Relaxed structures from a DFT study of H2O adsorbed on Ru(0001)

They can include metastable forms and reference structures, such as a clean host or a free molecule. Learned potentials proposed many of the starting structures, and made any amorphous part.

A slab (H2ORu64), relaxed in rev-vdW-DF2 with the first 32 atoms held:
67
Lattice="10.8425 0 0 -5.4212 9.3898 0 0 0 22.5" pbc="T T F"
Ru 0 1.565 6
Ru 2.711 1.565 6
Ru 5.421 1.565 6
Ru 8.132 1.565 6
Ru -1.355 3.912 6
Ru 1.355 3.912 6
Ru 4.066 3.912 6
Ru 6.777 3.912 6
Ru -2.711 6.26 6
Ru 0 6.26 6
Ru 2.711 6.26 6
Ru 5.421 6.26 6
Ru -4.066 8.607 6
Ru -1.355 8.607 6
Ru 1.355 8.607 6
Ru 4.066 8.607 6
Ru 1.355 0.783 8.138
Ru 4.066 0.783 8.138
Ru 6.777 0.783 8.138
Ru 9.487 0.783 8.138
Ru 0 3.13 8.138
Ru 2.711 3.13 8.138
Ru 5.421 3.13 8.138
Ru 8.132 3.13 8.138
Ru -1.355 5.477 8.138
Ru 1.355 5.477 8.138
Ru 4.066 5.477 8.138
Ru 6.777 5.477 8.138
Ru -2.711 7.825 8.138
Ru 0 7.825 8.138
Ru 2.711 7.825 8.138
Ru 5.421 7.825 8.138
Ru 0.007 1.56 10.273
Ru 2.717 1.561 10.262
Ru 5.428 1.56 10.27
Ru 8.14 1.561 10.264
Ru -1.35 3.91 10.274
Ru 1.363 3.909 10.273
Ru 4.071 3.908 10.269
Ru 6.786 3.908 10.272
Ru -2.702 6.255 10.271
Ru 0.007 6.255 10.264
Ru 2.717 6.254 10.269
Ru 5.43 6.255 10.265
Ru -4.06 8.606 10.268
Ru -1.347 8.604 10.27
Ru 1.361 8.604 10.268
Ru 4.074 8.605 10.27
Ru 1.369 0.76 12.327
Ru 4.062 0.785 12.335
Ru 6.785 0.784 12.334
Ru 9.481 0.759 12.329
Ru 2.736 3.13 12.328
Ru 5.422 3.125 12.333
Ru 8.115 3.127 12.328
Ru -1.36 5.495 12.328
Ru 1.373 5.496 12.328
Ru 4.066 5.473 12.332
Ru 6.782 5.474 12.331
Ru -2.706 7.827 12.333
Ru 0.004 7.817 12.334
Ru 2.712 7.824 12.332
Ru 5.426 7.827 12.332
Ru -0.001 3.131 12.367
O 0.022 3.128 14.647
H 0.221 2.196 14.877
H 0.831 3.635 14.87
